Relaxed structures: Si0.0625Ge0.90625Sn0.03125/Si0.4375Ge0.4375Sn0.125 on Ge(110)

Each layer is strained to the substrate's lattice, and an alloy is one quasirandom cell.

Bulk Si0.4375Ge0.4375Sn0.125, strained in its (110) plane (14 Ge, 14 Si and 4 Sn atoms), relaxed in r2SCAN+rVV10:
32
Lattice="7.9903 0 0 0 11.3 0 0 0 8.0134" pbc="T T T"
Ge 1.992 4.371 0.928
Ge 2.037 9.985 0.899
Ge 7.954 0.019 1.001
Si 4.034 0.054 0.961
Si 6.002 4.255 0.96
Si 4.034 5.627 0.995
Si 7.952 5.601 0.968
Ge 5.953 9.86 1.013
Si 4.086 1.428 2.865
Ge 7.892 6.922 2.946
Si 5.964 8.319 2.881
Si 7.917 1.379 2.996
Sn 1.996 2.856 2.991
Ge 6.007 2.859 2.98
Si 4.092 6.909 2.99
Sn 2.018 8.426 2.985
Ge 0.021 0.089 5.016
Sn 3.952 0.123 5.04
Si 5.958 4.208 5.049
Si 4.03 5.626 5.016
Ge 7.964 5.603 5.048
Sn 6.056 9.742 4.972
Si 2.04 4.318 5.087
Ge 1.909 9.88 5.126
Ge 7.951 1.504 7.028
Ge 2.025 2.893 7.029
Si 5.971 2.895 7.036
Ge 3.972 7.026 7.026
Si 1.989 8.463 7.046
Si 4.038 1.552 7.141
Ge 0.023 7.035 7.078
Ge 5.995 8.373 7.115

A superlattice of the two layers (86 Ge, 32 Si and 10 Sn atoms), relaxed in r2SCAN:
128
Lattice="7.9903 0 0 0 11.3 0 0 0 32.0659" pbc="T T T"
Ge 1.997 9.884 0.933
Ge 0.008 0.04 0.991
Ge 3.984 0.042 0.969
Ge 6 4.265 0.962
Ge 3.972 5.65 1.011
Ge 5.99 9.924 1.04
Ge 1.986 4.231 1.097
Ge 0.017 5.653 1.053
Ge 6.018 2.802 2.936
Ge 4.011 1.403 3.003
Si 7.973 1.405 2.983
Ge 1.97 2.768 3.048
Ge 4.001 7.09 3.001
Ge 7.978 7.106 3.022
Ge 2 8.508 2.955
Ge 5.984 8.536 3.063
Ge 5.997 4.194 4.95
Ge 1.991 9.986 4.882
Ge 4.041 0.007 5.004
Ge 7.936 0.031 4.962
Ge 1.989 4.231 5.012
Ge 4.013 5.621 4.974
Ge 7.968 5.633 4.988
Si 5.993 9.897 5.034
Ge 3.997 1.415 7.015
Ge 7.984 1.412 7.008
Ge 1.994 2.829 7.014
Ge 5.992 2.834 7.001
Ge 4.086 6.985 7.005
Ge 7.897 6.987 7.012
Sn 1.993 8.485 6.98
Ge 5.996 8.494 6.996
Ge 4.013 0.027 9.038
Ge 1.991 4.234 9.02
Ge 5.996 4.207 9.041
Ge 4.014 5.63 9.046
Ge 7.969 5.637 9.041
Ge 5.996 9.887 9.024
Ge 7.97 0.048 9.061
Ge 1.992 9.969 9.09
Ge 4.013 1.429 11.034
Si 7.973 1.424 11.032
Ge 1.968 2.798 11.01
Ge 6.023 2.805 11.036
Ge 3.998 7.07 11.043
Ge 7.988 7.069 11.037
Ge 1.997 8.489 11.017
Ge 5.994 8.496 11.045
Ge 7.95 0.025 12.995
Ge 1.994 4.208 13.007
Ge 6 4.217 13.027
Ge 4.003 5.621 13.034
Ge 7.987 5.636 13.033
Si 5.996 9.9 12.994
Ge 1.992 9.951 12.953
Ge 4.034 11.297 13.015
Ge 4.027 1.38 15.049
Ge 7.966 1.407 15.047
Ge 2.01 2.79 15.001
Ge 5.988 8.51 14.954
Ge 5.987 2.842 15.065
Ge 4.108 6.98 15.076
Ge 7.882 7.003 15.059
Sn 2.006 8.483 15.077
Ge 2.001 4.361 16.869
Si 4.064 0.041 17.048
Si 4.076 5.594 17.044
Si 7.921 5.577 16.973
Ge 5.959 9.825 17.021
Ge 7.925 0.03 17.096
Si 6.004 4.202 17.056
Ge 2.036 10.084 17.108
Si 4.097 1.461 18.908
Si 5.973 8.277 18.886
Sn 1.995 2.886 18.989
Si 4.095 6.881 19.036
Ge 7.903 6.885 18.971
Si 7.912 1.404 19.065
Ge 6.013 2.869 19.085
Sn 2.022 8.399 19.072
Sn 6.055 9.734 20.971
Ge 0.027 0.08 21.061
Sn 3.946 0.119 21.064
Si 5.959 4.22 21.124
Si 2.044 4.312 21.121
Si 4.029 5.626 21.072
Ge 7.97 5.599 21.093
Ge 1.91 9.865 21.199
Ge 7.95 1.496 23.072
Ge 2.028 2.882 23.065
Si 5.971 2.89 23.089
Ge 0.025 7.04 23.117
Ge 3.972 7.031 23.073
Ge 5.996 8.383 23.142
Si 1.991 8.463 23.117
Si 4.041 1.541 23.175
Si 4.034 0.054 25.014
Si 6.002 4.255 25.014
Ge 1.993 4.362 24.987
Si 4.036 5.624 25.044
Si 7.952 5.6 25.018
Ge 2.039 9.985 24.975
Ge 7.956 0.02 25.06
Ge 5.953 9.863 25.068
Si 4.089 1.427 26.915
Si 5.962 8.325 26.946
Si 7.911 1.381 27.049
Ge 6.005 2.86 27.024
Si 4.096 6.908 27.032
Ge 7.891 6.927 26.993
Sn 1.997 2.854 27.069
Sn 2.023 8.424 27.055
Ge 0.01 0.085 29.061
Sn 3.962 0.128 29.094
Si 5.954 4.2 29.085
Si 4.036 5.629 29.05
Ge 7.953 5.598 29.084
Sn 6.053 9.721 29.07
Si 2.039 4.337 29.162
Ge 1.91 9.899 29.179
Ge 3.951 7.036 31.041
Ge 7.965 1.504 31.064
Ge 2.013 2.919 31.113
Si 5.975 2.885 31.059
Ge 0.04 7.022 31.106
Si 1.977 8.459 31.073
Si 4.016 1.58 31.18
Ge 6.002 8.355 31.238
